Relaxed structures from a DFT study of the reaction Hf(NMe2)4 → Hf(NMe2)3* + NMe2* (dissociative adsorption) on bare bixbyite In2O3(111)

They can include metastable forms and reference structures, such as a clean host or a free molecule. Learned potentials proposed many of the starting structures, and made any amorphous part.

A slab (C8H24HfIn48N4O72), relaxed in r2SCAN+rVV10 with the first 40 atoms held:
157
Lattice="14.3236 0 0 -7.1618 12.4046 0 0 0 27.5" pbc="T T F"
O -0.072 6.263 6
O 1.769 9.211 6
O -1.705 9.331 6
O 3.417 6.011 6.369
O -3.668 6.436 6.37
O 0.243 12.359 6.369
O 10.505 0.03 6.508
O 8.788 2.981 6.468
O 1.933 3.287 6.508
O 5.347 3.3 6.468
O 7.343 6.12 6.468
O 9.039 9.083 6.508
In -0.003 8.268 6.784
In 6.966 1.944 6.857
In 9.152 5.06 6.857
In 5.36 5.396 6.857
In -1.804 5.543 6.966
In 3.259 8.071 6.965
In -1.463 11.191 6.966
In 10.611 2.016 7.104
In 3.6 2.203 7.105
In 1.517 5.307 7.093
In 7.267 8.181 7.105
In -3.327 8.433 7.094
In 1.802 11.065 7.093
In 0.326 2.225 7.333
In -5.4 11.005 7.333
In 5.066 11.575 7.333
O 1.904 0.682 7.372
O 12.775 1.308 7.37
O 6.798 10.41 7.373
O 5.116 0.781 7.595
O 11.085 4.04 7.595
O 5.277 7.579 7.595
O -0.346 4.232 7.854
O 3.665 9.989 7.854
O -3.326 10.585 7.854
O 1.596 7.308 8.069
O -1.633 7.364 8.07
O 0.03 10.133 8.069
O 7.216 2.206 8.957
O 5.447 5.049 8.959
O 8.806 5.161 8.959
O 10.522 1.814 9.243
O 3.468 2.388 9.231
O 7.488 8.198 9.236
O 1.924 4.864 9.378
O -3.915 8.289 9.369
O 1.983 11.644 9.385
O 0.281 1.971 9.481
O -5.594 11.137 9.473
O 5.288 11.673 9.474
In 5.347 1.295 9.747
In 5.597 7.116 9.744
In 2.046 0.829 9.795
In 10.531 3.984 9.754
In 6.856 10.209 9.795
In 12.56 1.331 9.893
In -0.006 4.124 9.977
In 7.154 4.141 9.968
In -3.574 10.33 9.965
In 3.585 10.358 9.987
In 1.738 6.914 10.115
In -2.049 7.435 10.116
In 0.309 10.455 10.12
In 8.71 1.153 10.185
In 3.786 4.28 10.191
In 8.973 6.972 10.189
O -0.308 6.275 10.493
O 1.909 9.001 10.492
O -1.567 9.523 10.471
O -1.935 3.371 10.615
O 5.182 9.025 10.57
O -3.257 12.38 10.577
O 6.813 0.066 10.7
O 10.857 5.871 10.723
O 3.798 6.455 10.717
O 5.504 3.12 10.99
O 8.857 3.243 10.979
O 7.091 6.076 10.994
O 1.635 0.937 11.846
O 7.111 10.537 11.867
O 12.634 0.868 11.976
O 0.333 4.031 12.108
O -3.825 10.085 12.081
O 3.58 10.694 12.155
O 9.003 0.726 12.316
O 9.197 7.49 12.345
O 3.227 4.225 12.359
O 0.365 10.27 12.522
In -0.328 6.049 12.628
O 1.547 6.974 12.607
O -1.91 7.586 12.587
In 2.104 9.114 12.621
In -1.755 9.665 12.605
In 7.043 0.105 12.83
In -1.546 2.965 12.844
In 3.695 6.247 12.843
In 5.379 9.55 12.773
In -3.805 12.256 12.809
In 10.723 6.065 12.853
In 0.041 0.012 13.048
In 1.79 2.733 12.99
In 8.641 9.48 12.965
In 8.922 2.905 13.073
In 5.152 3.219 13.091
In 7.348 6.329 13.092
In 10.922 0.199 13.162
O 3.835 8.234 13.441
O -1.873 11.587 13.445
O 6.952 2.168 13.488
O -1.928 4.99 13.47
O 8.963 4.993 13.506
O 5.52 5.301 13.499
O 3.647 1.834 13.597
O 10.875 2.346 13.552
O 6.927 8.329 13.612
O 0.04 1.976 13.944
O -5.435 11.364 13.881
O 5.579 11.365 14.136
H 1.484 10.837 14.713
H 3.055 9.99 14.923
N 3.14 12.086 15.244
C 2.428 10.809 15.292
H 8.438 0.72 15.376
H 11.876 2.408 15.641
H 9.877 1.674 15.788
H 5.416 8.642 15.756
H 1.899 0.171 15.889
C 9.433 0.684 15.858
H -5.478 10.209 15.951
Hf 5.33 11.664 16.134
H 2.149 10.545 16.321
H 0.584 1.202 16.493
H 3.893 8.203 16.537
N 7.392 11.548 16.626
C 1.122 0.27 16.667
C 12.195 2.384 16.684
C 4.871 8.678 16.705
H 7.43 9.453 16.732
H -1.183 2.945 16.763
C 8.104 10.31 16.766
H 9.257 0.459 16.919
N 12.351 1.03 17.158
N 4.727 10.036 17.189
H 11.444 2.933 17.273
H 5.419 8.055 17.427
H 1.646 0.335 17.636
H -5.657 10.268 17.712
H 3.071 9.579 18.416
C 12.761 1.002 18.546
C 4.047 10.085 18.463
H -0.639 1.579 18.703
H 3.868 11.117 18.773
H 5.804 12.384 18.879
H 11.989 1.429 19.203
H 4.629 9.589 19.254

A slab (C8H24HfIn48N4O72), relaxed in r2SCAN+rVV10 with the first 40 atoms held:
157
Lattice="14.3236 0 0 -7.1618 12.4046 0 0 0 27.5" pbc="T T F"
O -0.072 6.263 6
O 1.769 9.211 6
O -1.705 9.331 6
O 3.417 6.011 6.369
O -3.668 6.436 6.37
O 0.243 12.359 6.369
O 10.505 0.03 6.508
O 8.788 2.981 6.468
O 1.933 3.287 6.508
O 5.347 3.3 6.468
O 7.343 6.12 6.468
O 9.039 9.083 6.508
In -0.003 8.268 6.784
In 6.966 1.944 6.857
In 9.152 5.06 6.857
In 5.36 5.396 6.857
In -1.804 5.543 6.966
In 3.259 8.071 6.965
In -1.463 11.191 6.966
In 10.611 2.016 7.104
In 3.6 2.203 7.105
In 1.517 5.307 7.093
In 7.267 8.181 7.105
In -3.327 8.433 7.094
In 1.802 11.065 7.093
In 0.326 2.225 7.333
In -5.4 11.005 7.333
In 5.066 11.575 7.333
O 1.904 0.682 7.372
O 12.775 1.308 7.37
O 6.798 10.41 7.373
O 5.116 0.781 7.595
O 11.085 4.04 7.595
O 5.277 7.579 7.595
O -0.346 4.232 7.854
O 3.665 9.989 7.854
O -3.326 10.585 7.854
O 1.596 7.308 8.069
O -1.633 7.364 8.07
O 0.03 10.133 8.069
O 7.216 2.206 8.961
O 5.445 5.047 8.963
O 8.805 5.161 8.963
O 10.519 1.816 9.245
O 3.471 2.388 9.234
O 7.485 8.197 9.239
O 1.925 4.865 9.384
O -3.914 8.291 9.377
O 1.982 11.644 9.393
O 0.285 1.972 9.485
O -5.593 11.137 9.477
O 5.285 11.672 9.478
In 5.348 1.294 9.746
In 5.594 7.112 9.741
In 2.052 0.828 9.784
In 10.531 3.988 9.752
In 6.854 10.207 9.781
In 12.56 1.336 9.871
In -0.005 4.128 9.976
In 7.153 4.141 9.971
In -3.57 10.332 9.965
In 3.581 10.357 9.985
In 1.74 6.914 10.113
In -2.047 7.433 10.115
In 0.305 10.455 10.119
In 8.706 1.156 10.183
In 3.788 4.279 10.195
In 8.972 6.972 10.189
O -0.305 6.277 10.506
O 1.905 9.003 10.504
O -1.565 9.52 10.488
O -1.935 3.371 10.616
O 5.178 9.024 10.573
O -3.254 12.379 10.583
O 6.811 0.063 10.707
O 10.858 5.872 10.73
O 3.797 6.457 10.729
O 5.507 3.115 11
O 8.858 3.244 10.987
O 7.087 6.077 11.001
O 1.646 0.937 11.844
O 7.109 10.532 11.86
O 12.635 0.872 11.963
O 0.331 4.024 12.115
O -3.829 10.096 12.091
O 3.583 10.694 12.169
O 8.996 0.73 12.323
O 9.19 7.49 12.348
O 3.232 4.219 12.364
In -0.327 6.048 12.64
O 1.55 6.97 12.631
O -1.914 7.583 12.612
In 2.098 9.106 12.63
In -1.753 9.661 12.619
O 0.367 10.276 12.557
In 7.03 0.105 12.833
In -1.545 2.966 12.834
In 5.379 9.529 12.755
In -3.807 12.255 12.812
In 10.725 6.066 12.857
In 3.693 6.246 12.854
In 8.641 9.481 12.95
In 0.047 0.015 12.997
In 1.791 2.736 12.99
In 10.912 0.21 13.122
In 8.92 2.911 13.077
In 5.151 3.216 13.098
In 7.347 6.328 13.095
O 6.951 2.163 13.51
O -1.927 4.981 13.481
O 8.966 4.995 13.523
O 5.519 5.302 13.516
O 3.835 8.239 13.465
O -1.883 11.583 13.468
O 3.638 1.829 13.623
O 10.879 2.336 13.566
O 6.933 8.339 13.639
O 0.039 1.957 13.95
O -5.458 11.361 13.907
O 5.604 11.367 14.124
H 1.527 10.856 14.762
H 3.092 10.006 14.96
C 2.47 10.826 15.337
N 3.184 12.105 15.276
H 8.507 0.774 15.397
H 11.972 2.56 15.619
H 9.96 1.698 15.822
H 5.556 8.752 15.757
C 9.492 0.718 15.891
Hf 5.306 11.766 16.05
H 2.23 0.199 16.11
H 7.694 9.56 16.121
H 0.791 1.257 16.176
H -5.066 10.387 16.374
H 2.199 10.569 16.37
N 7.565 11.628 16.388
C 1.259 0.362 16.585
C 12.351 2.503 16.641
H -1.013 3.038 16.679
H 4.115 8.272 16.657
C 5.081 8.789 16.742
C 8.202 10.365 16.655
H 9.302 0.493 16.949
N 12.493 1.128 17.069
N 4.908 10.154 17.209
H 11.644 3.043 17.289
H 5.707 8.209 17.435
H 1.427 0.501 17.665
H 8.127 10.148 17.731
C 12.895 1.051 18.459
H 3.311 9.641 18.486
C 4.26 10.197 18.502
H -0.51 1.629 18.643
H 13.102 0.019 18.762
H 4.033 11.224 18.797
H 12.12 1.449 19.131
H 4.884 9.747 19.288

A slab (C8H24HfIn48N4O72), relaxed in r2SCAN+rVV10 with the first 40 atoms held:
157
Lattice="14.3236 0 0 -7.1618 12.4046 0 0 0 27.5" pbc="T T F"
O -0.072 6.263 6
O 1.769 9.211 6
O -1.705 9.331 6
O 3.417 6.011 6.369
O -3.668 6.436 6.37
O 0.243 12.359 6.369
O 10.505 0.03 6.508
O 8.788 2.981 6.468
O 1.933 3.287 6.508
O 5.347 3.3 6.468
O 7.343 6.12 6.468
O 9.039 9.083 6.508
In -0.003 8.268 6.784
In 6.966 1.944 6.857
In 9.152 5.06 6.857
In 5.36 5.396 6.857
In -1.804 5.543 6.966
In 3.259 8.071 6.965
In -1.463 11.191 6.966
In 10.611 2.016 7.104
In 3.6 2.203 7.105
In 1.517 5.307 7.093
In 7.267 8.181 7.105
In -3.327 8.433 7.094
In 1.802 11.065 7.093
In 0.326 2.225 7.333
In -5.4 11.005 7.333
In 5.066 11.575 7.333
O 1.904 0.682 7.372
O 12.775 1.308 7.37
O 6.798 10.41 7.373
O 5.116 0.781 7.595
O 11.085 4.04 7.595
O 5.277 7.579 7.595
O -0.346 4.232 7.854
O 3.665 9.989 7.854
O -3.326 10.585 7.854
O 1.596 7.308 8.069
O -1.633 7.364 8.07
O 0.03 10.133 8.069
O 7.225 2.193 8.959
O 5.461 5.046 8.958
O 8.808 5.157 8.959
O 10.516 1.816 9.236
O 3.469 2.381 9.243
O 7.493 8.202 9.231
O 1.927 4.86 9.386
O -3.914 8.302 9.379
O 1.972 11.647 9.369
O 0.3 1.984 9.475
O -5.597 11.172 9.481
O 5.277 11.678 9.473
In 10.523 3.994 9.744
In 5.607 7.121 9.747
In 5.345 1.288 9.754
In 12.572 1.358 9.797
In 6.853 10.213 9.792
In 2.031 0.859 9.894
In 0.013 4.117 9.987
In 7.167 4.132 9.97
In -3.59 10.345 9.977
In 3.569 10.331 9.965
In 1.736 6.906 10.119
In -2.047 7.439 10.114
In 0.299 10.457 10.115
In 8.711 1.143 10.19
In 3.803 4.279 10.185
In 8.973 6.979 10.188
O -0.324 6.246 10.49
O 1.866 8.997 10.472
O -1.576 9.531 10.493
O -1.94 3.399 10.572
O 5.184 9.03 10.575
O -3.278 12.393 10.618
O 6.816 0.062 10.724
O 10.852 5.883 10.717
O 3.81 6.466 10.699
O 5.537 3.105 10.983
O 8.876 3.22 10.995
O 7.108 6.072 10.989
O 7.152 10.516 11.842
O 12.734 0.975 11.871
O 1.597 1.029 11.979
O -3.84 10.1 12.109
O 3.484 10.671 12.083
O 0.303 3.954 12.159
O 9.049 0.689 12.347
O 3.286 4.239 12.315
O 9.205 7.49 12.353
O 1.548 6.95 12.518
In -0.324 6.025 12.617
O -1.899 7.574 12.606
In 2.083 9.088 12.605
In -1.764 9.661 12.627
O 0.359 10.26 12.59
In -1.584 2.967 12.776
In 10.721 6.076 12.842
In 3.731 6.247 12.827
In 5.353 9.566 12.807
In -3.822 12.267 12.848
In 7.053 0.08 12.853
In 11.052 0.176 12.969
In 8.63 9.478 12.978
In 7.15 12.36 13.044
In 8.966 2.871 13.093
In 5.208 3.213 13.078
In 7.37 6.325 13.089
In 1.867 2.851 13.172
O -1.95 4.965 13.446
O 3.807 8.227 13.445
O 7.001 2.14 13.507
O 8.991 4.968 13.498
O 5.56 5.291 13.487
O -1.88 11.578 13.468
O 3.74 1.814 13.582
O 10.911 2.237 13.609
O 6.924 8.321 13.592
O -5.48 11.369 13.935
O 5.402 11.421 13.883
O -0.09 1.885 14.147
H 1.555 5.79 14.753
H 0.007 4.901 14.915
N 1.723 3.709 15.244
H 3.632 4.671 15.298
C 1.027 4.991 15.305
H -1.876 4.186 15.686
H 3.606 2.967 15.815
C 3.046 3.902 15.835
H -4.633 12.055 15.81
H 4.446 12.117 15.865
H 6.391 10.728 15.965
Hf 0.337 1.982 16.13
H 0.928 5.339 16.343
H 3.903 0.576 16.447
H 11.705 1.424 16.355
N 13.458 0.301 16.636
C 12.025 0.412 16.612
C 2.905 0.182 16.688
C -1.852 4.13 16.777
C 6.711 11.343 16.825
H 2.972 4.248 16.874
H 7.793 11.272 16.918
N 1.997 1.239 17.078
H 11.473 3.808 17.112
H -1.701 5.153 17.157
N -0.832 3.223 17.255
H -4.132 11.859 17.505
H 11.579 0.144 17.584
H 6.25 10.9 17.722
H 3.47 2.201 18.247
C 2.424 1.866 18.309
H 1.82 2.748 18.544
C -0.947 3.004 18.682
H 12.358 2.683 18.946
H -0.266 2.219 19.018
H 2.354 1.174 19.162
H -0.729 3.917 19.257

A slab (C8H24HfIn48N4O72), relaxed in r2SCAN+rVV10 with the first 40 atoms held:
157
Lattice="14.3236 0 0 -7.1618 12.4046 0 0 0 27.5" pbc="T T F"
O -0.072 6.263 6
O 1.769 9.211 6
O -1.705 9.331 6
O 3.417 6.011 6.369
O -3.668 6.436 6.37
O 0.243 12.359 6.369
O 10.505 0.03 6.508
O 8.788 2.981 6.468
O 1.933 3.287 6.508
O 5.347 3.3 6.468
O 7.343 6.12 6.468
O 9.039 9.083 6.508
In -0.003 8.268 6.784
In 6.966 1.944 6.857
In 9.152 5.06 6.857
In 5.36 5.396 6.857
In -1.804 5.543 6.966
In 3.259 8.071 6.965
In -1.463 11.191 6.966
In 10.611 2.016 7.104
In 3.6 2.203 7.105
In 1.517 5.307 7.093
In 7.267 8.181 7.105
In -3.327 8.433 7.094
In 1.802 11.065 7.093
In 0.326 2.225 7.333
In -5.4 11.005 7.333
In 5.066 11.575 7.333
O 1.904 0.682 7.372
O 12.775 1.308 7.37
O 6.798 10.41 7.373
O 5.116 0.781 7.595
O 11.085 4.04 7.595
O 5.277 7.579 7.595
O -0.346 4.232 7.854
O 3.665 9.989 7.854
O -3.326 10.585 7.854
O 1.596 7.308 8.069
O -1.633 7.364 8.07
O 0.03 10.133 8.069
O 7.226 2.193 8.963
O 5.462 5.046 8.961
O 8.808 5.16 8.963
O 10.517 1.819 9.24
O 3.471 2.382 9.245
O 7.492 8.201 9.234
O 1.927 4.861 9.394
O -3.914 8.302 9.385
O 1.972 11.645 9.376
O 0.3 1.987 9.479
O -5.598 11.168 9.485
O 5.276 11.678 9.478
In 10.522 3.999 9.742
In 5.607 7.121 9.744
In 5.347 1.286 9.752
In 12.572 1.36 9.785
In 6.851 10.21 9.783
In 2.035 0.855 9.875
In 0.013 4.12 9.985
In 7.169 4.133 9.971
In -3.587 10.344 9.977
In 3.567 10.327 9.965
In 1.736 6.908 10.118
In -2.047 7.437 10.113
In 0.296 10.457 10.114
In 8.712 1.144 10.19
In 3.807 4.282 10.18
In 8.972 6.979 10.192
O -0.322 6.247 10.503
O 1.861 8.996 10.486
O -1.576 9.527 10.506
O -1.939 3.403 10.576
O 5.183 9.03 10.58
O -3.277 12.393 10.621
O 6.816 0.06 10.731
O 10.854 5.883 10.728
O 3.808 6.47 10.702
O 5.539 3.105 10.988
O 8.879 3.223 11.001
O 7.104 6.073 10.998
O 7.147 10.51 11.841
O 12.733 0.981 11.868
O 1.597 1.026 11.968
O -3.844 10.106 12.115
O 3.49 10.67 12.088
O 0.302 3.95 12.174
O 9.051 0.695 12.35
O 3.292 4.244 12.318
O 9.197 7.491 12.359
In -0.329 6.032 12.629
O 1.551 6.944 12.55
O -1.905 7.573 12.631
In 2.078 9.088 12.617
In -1.765 9.661 12.64
O 0.358 10.265 12.616
In -1.599 2.976 12.761
In 3.737 6.259 12.827
In 5.351 9.568 12.805
In -3.821 12.267 12.841
In 7.051 0.078 12.859
In 10.721 6.078 12.853
In 11.05 0.175 12.952
In 8.631 9.478 12.979
In 7.148 12.354 13.008
In 1.883 2.852 13.127
In 8.966 2.873 13.095
In 5.217 3.215 13.078
In 7.369 6.33 13.095
O 7.002 2.137 13.524
O -1.947 4.96 13.469
O 8.992 4.969 13.515
O 5.557 5.297 13.505
O 3.808 8.238 13.463
O -1.888 11.58 13.482
O 3.733 1.818 13.589
O 10.915 2.227 13.632
O 6.924 8.334 13.617
O -5.493 11.381 13.944
O 5.404 11.438 13.902
O -0.096 1.863 14.153
H 1.461 5.73 14.764
H -0.043 4.786 14.979
N 1.737 3.673 15.274
H 3.611 4.693 15.251
C 0.981 4.922 15.345
H -1.922 3.725 15.686
H 3.66 3 15.789
C 3.071 3.917 15.82
H -4.495 11.862 15.802
H 11.764 1.059 15.984
H 6.406 10.466 15.953
Hf 0.483 1.95 16.057
H 4.447 11.708 16.29
N 13.553 0.07 16.428
H 4.005 0.432 16.439
H 0.903 5.283 16.38
C 12.128 0.219 16.58
C 3.01 0.023 16.669
H -6.397 11.079 16.651
C 6.844 11.14 16.701
C -1.894 3.725 16.778
H 3.022 4.279 16.855
N 2.072 1.08 16.983
H 11.467 3.323 17.128
H -1.839 4.774 17.103
N -0.782 2.95 17.3
H -4.036 11.739 17.521
H 11.903 0.434 17.636
H 6.491 10.81 17.688
H 3.517 2.138 18.109
C 2.474 1.799 18.177
H 1.862 2.698 18.332
C -0.845 2.868 18.743
H 2.384 1.178 19.081
H -0.081 2.197 19.14
H 12.5 2.484 19.07
H -0.714 3.853 19.216

A slab (C8H24HfIn48N4O72), relaxed in r2SCAN+rVV10 with the first 40 atoms held:
157
Lattice="14.3236 0 0 -7.1618 12.4046 0 0 0 27.5" pbc="T T F"
O -0.072 6.263 6
O 1.769 9.211 6
O -1.705 9.331 6
O 3.417 6.011 6.369
O -3.668 6.436 6.37
O 0.243 12.359 6.369
O 10.505 0.03 6.508
O 8.788 2.981 6.468
O 1.933 3.287 6.508
O 5.347 3.3 6.468
O 7.343 6.12 6.468
O 9.039 9.083 6.508
In -0.003 8.268 6.784
In 6.966 1.944 6.857
In 9.152 5.06 6.857
In 5.36 5.396 6.857
In -1.804 5.543 6.966
In 3.259 8.071 6.965
In -1.463 11.191 6.966
In 10.611 2.016 7.104
In 3.6 2.203 7.105
In 1.517 5.307 7.093
In 7.267 8.181 7.105
In -3.327 8.433 7.094
In 1.802 11.065 7.093
In 0.326 2.225 7.333
In -5.4 11.005 7.333
In 5.066 11.575 7.333
O 1.904 0.682 7.372
O 12.775 1.308 7.37
O 6.798 10.41 7.373
O 5.116 0.781 7.595
O 11.085 4.04 7.595
O 5.277 7.579 7.595
O -0.346 4.232 7.854
O 3.665 9.989 7.854
O -3.326 10.585 7.854
O 1.596 7.308 8.069
O -1.633 7.364 8.07
O 0.03 10.133 8.069
O 7.216 2.206 8.958
O 5.447 5.049 8.959
O 8.806 5.161 8.959
O 10.522 1.814 9.243
O 3.468 2.388 9.232
O 7.488 8.198 9.236
O 1.924 4.864 9.378
O -3.915 8.289 9.368
O 1.983 11.644 9.385
O 0.281 1.971 9.481
O -5.594 11.137 9.473
O 5.288 11.673 9.474
In 5.348 1.295 9.748
In 5.597 7.115 9.744
In 2.046 0.829 9.795
In 10.531 3.984 9.754
In 6.856 10.209 9.795
In 12.56 1.331 9.892
In -0.006 4.124 9.977
In 7.154 4.141 9.968
In -3.574 10.33 9.965
In 3.585 10.358 9.987
In 1.738 6.913 10.115
In -2.049 7.435 10.116
In 0.309 10.455 10.12
In 8.71 1.153 10.185
In 3.786 4.28 10.192
In 8.973 6.972 10.19
O -0.308 6.275 10.493
O 1.909 9.001 10.491
O -1.567 9.523 10.471
O -1.935 3.371 10.615
O 5.182 9.025 10.569
O -3.257 12.38 10.577
O 6.813 0.066 10.7
O 10.857 5.871 10.723
O 3.797 6.454 10.717
O 5.504 3.12 10.991
O 8.857 3.243 10.979
O 7.091 6.076 10.994
O 1.635 0.937 11.847
O 7.111 10.537 11.867
O 12.633 0.869 11.976
O 0.333 4.03 12.108
O -3.825 10.085 12.081
O 3.58 10.694 12.155
O 9.003 0.727 12.316
O 9.197 7.49 12.345
O 3.227 4.225 12.359
O 0.365 10.269 12.522
In -0.327 6.049 12.629
O 1.547 6.974 12.607
O -1.91 7.586 12.587
In 2.104 9.113 12.621
In -1.755 9.665 12.605
In 7.043 0.106 12.83
In -1.546 2.965 12.844
In 3.695 6.247 12.843
In 5.379 9.55 12.773
In -3.805 12.256 12.808
In 10.723 6.066 12.853
In 0.04 0.012 13.048
In 1.789 2.733 12.991
In 8.641 9.48 12.965
In 8.923 2.906 13.073
In 5.152 3.219 13.092
In 7.348 6.329 13.092
In 10.923 0.199 13.162
O 3.835 8.234 13.44
O -1.872 11.587 13.444
O 6.953 2.169 13.488
O -1.928 4.99 13.47
O 8.963 4.993 13.506
O 5.52 5.302 13.5
O 3.646 1.834 13.598
O 10.876 2.346 13.554
O 6.927 8.33 13.612
O 0.039 1.976 13.945
O -5.435 11.364 13.881
O 5.579 11.365 14.137
H 1.483 10.839 14.706
H 3.052 9.99 14.921
N 3.139 12.086 15.242
C 2.424 10.81 15.288
H 8.439 0.723 15.374
H 11.892 2.411 15.649
H 9.879 1.674 15.787
H 5.43 8.631 15.762
H 1.87 0.189 15.858
C 9.432 0.685 15.857
H -5.492 10.21 15.934
Hf 5.326 11.661 16.134
H 2.141 10.546 16.315
H 0.576 1.208 16.528
H 3.898 8.193 16.526
N 7.389 11.552 16.628
C 1.12 0.273 16.665
C 12.195 2.381 16.697
C 4.874 8.67 16.704
H 7.428 9.457 16.742
H -1.185 2.942 16.794
C 8.103 10.313 16.762
H 9.256 0.46 16.917
N 12.346 1.023 17.163
N 4.724 10.028 17.183
H 11.434 2.924 17.278
H 5.414 8.049 17.435
H 1.677 0.317 17.615
H -5.641 10.275 17.698
H 3.05 9.572 18.388
C 4.025 10.08 18.447
C 12.745 0.983 18.555
H -0.658 1.562 18.724
H 3.839 11.113 18.751
H 5.791 12.363 18.878
H 11.967 1.4 19.211
H 4.596 9.588 19.248

A slab (C8H24HfIn48N4O72), relaxed in r2SCAN+rVV10 with the first 40 atoms held:
157
Lattice="14.3236 0 0 -7.1618 12.4046 0 0 0 27.5" pbc="T T F"
O -0.072 6.263 6
O 1.769 9.211 6
O -1.705 9.331 6
O 3.417 6.011 6.369
O -3.668 6.436 6.37
O 0.243 12.359 6.369
O 10.505 0.03 6.508
O 8.788 2.981 6.468
O 1.933 3.287 6.508
O 5.347 3.3 6.468
O 7.343 6.12 6.468
O 9.039 9.083 6.508
In -0.003 8.268 6.784
In 6.966 1.944 6.857
In 9.152 5.06 6.857
In 5.36 5.396 6.857
In -1.804 5.543 6.966
In 3.259 8.071 6.965
In -1.463 11.191 6.966
In 10.611 2.016 7.104
In 3.6 2.203 7.105
In 1.517 5.307 7.093
In 7.267 8.181 7.105
In -3.327 8.433 7.094
In 1.802 11.065 7.093
In 0.326 2.225 7.333
In -5.4 11.005 7.333
In 5.066 11.575 7.333
O 1.904 0.682 7.372
O 12.775 1.308 7.37
O 6.798 10.41 7.373
O 5.116 0.781 7.595
O 11.085 4.04 7.595
O 5.277 7.579 7.595
O -0.346 4.232 7.854
O 3.665 9.989 7.854
O -3.326 10.585 7.854
O 1.596 7.308 8.069
O -1.633 7.364 8.07
O 0.03 10.133 8.069
O 7.216 2.206 8.961
O 5.445 5.048 8.963
O 8.805 5.161 8.963
O 10.52 1.815 9.245
O 3.471 2.387 9.234
O 7.485 8.197 9.239
O 1.925 4.865 9.384
O -3.914 8.291 9.377
O 1.983 11.644 9.394
O 0.285 1.972 9.485
O -5.593 11.137 9.477
O 5.285 11.671 9.478
In 5.348 1.294 9.746
In 5.594 7.112 9.741
In 2.052 0.828 9.784
In 10.531 3.987 9.752
In 6.854 10.207 9.78
In 12.56 1.336 9.871
In -0.005 4.127 9.976
In 7.153 4.141 9.971
In -3.57 10.332 9.965
In 3.581 10.357 9.986
In 1.74 6.914 10.113
In -2.047 7.433 10.115
In 0.306 10.455 10.118
In 8.706 1.156 10.184
In 3.788 4.279 10.193
In 8.972 6.971 10.189
O -0.305 6.277 10.505
O 1.905 9.004 10.504
O -1.565 9.521 10.487
O -1.935 3.371 10.616
O 5.179 9.024 10.573
O -3.254 12.379 10.583
O 6.812 0.063 10.707
O 10.858 5.872 10.729
O 3.797 6.456 10.729
O 5.506 3.115 11
O 8.858 3.243 10.987
O 7.087 6.077 11.001
O 1.646 0.937 11.844
O 7.109 10.531 11.86
O 12.634 0.872 11.964
O 0.331 4.024 12.114
O -3.829 10.095 12.091
O 3.584 10.694 12.17
O 8.996 0.729 12.324
O 9.191 7.49 12.347
O 3.233 4.218 12.366
In -0.327 6.048 12.639
O 1.55 6.97 12.631
O -1.914 7.583 12.609
In 2.099 9.106 12.631
In -1.752 9.661 12.619
O 0.367 10.276 12.558
In 7.031 0.105 12.834
In -1.546 2.966 12.834
In 5.379 9.529 12.755
In -3.807 12.254 12.811
In 10.725 6.066 12.857
In 3.693 6.246 12.854
In 8.641 9.48 12.95
In 0.047 0.014 12.997
In 1.791 2.735 12.99
In 10.913 0.209 13.124
In 8.92 2.911 13.078
In 5.149 3.216 13.098
In 7.347 6.328 13.095
O 6.951 2.163 13.509
O -1.927 4.982 13.48
O 8.966 4.995 13.522
O 5.52 5.303 13.517
O 3.836 8.238 13.465
O -1.882 11.583 13.468
O 3.638 1.829 13.623
O 10.878 2.336 13.566
O 6.933 8.339 13.639
O 0.038 1.957 13.95
O -5.457 11.36 13.907
O 5.605 11.367 14.125
H 1.536 10.847 14.762
H 3.105 10.005 14.963
C 2.479 10.823 15.338
N 3.187 12.104 15.276
H 8.506 0.766 15.4
H 11.96 2.558 15.62
H 9.956 1.696 15.824
H 5.568 8.761 15.754
C 9.492 0.714 15.892
H 2.228 0.222 16.099
Hf 5.312 11.768 16.051
H 0.786 1.274 16.166
H 7.705 9.573 16.154
H -5.056 10.412 16.374
H 2.207 10.566 16.371
N 7.572 11.644 16.391
C 1.26 0.384 16.579
C 12.344 2.504 16.64
H -1.021 3.043 16.672
H 4.13 8.274 16.656
C 5.095 8.794 16.74
C 8.217 10.388 16.67
H 9.305 0.487 16.951
N 12.493 1.131 17.07
N 4.92 10.157 17.212
H 11.639 3.044 17.291
H 5.725 8.213 17.43
H 1.435 0.531 17.657
H 8.158 10.187 17.75
C 12.905 1.059 18.458
H 3.333 9.636 18.498
C 4.28 10.194 18.509
H -0.502 1.642 18.635
H 13.12 0.028 18.761
H 4.053 11.219 18.81
H 12.132 1.453 19.135
H 4.912 9.742 19.289
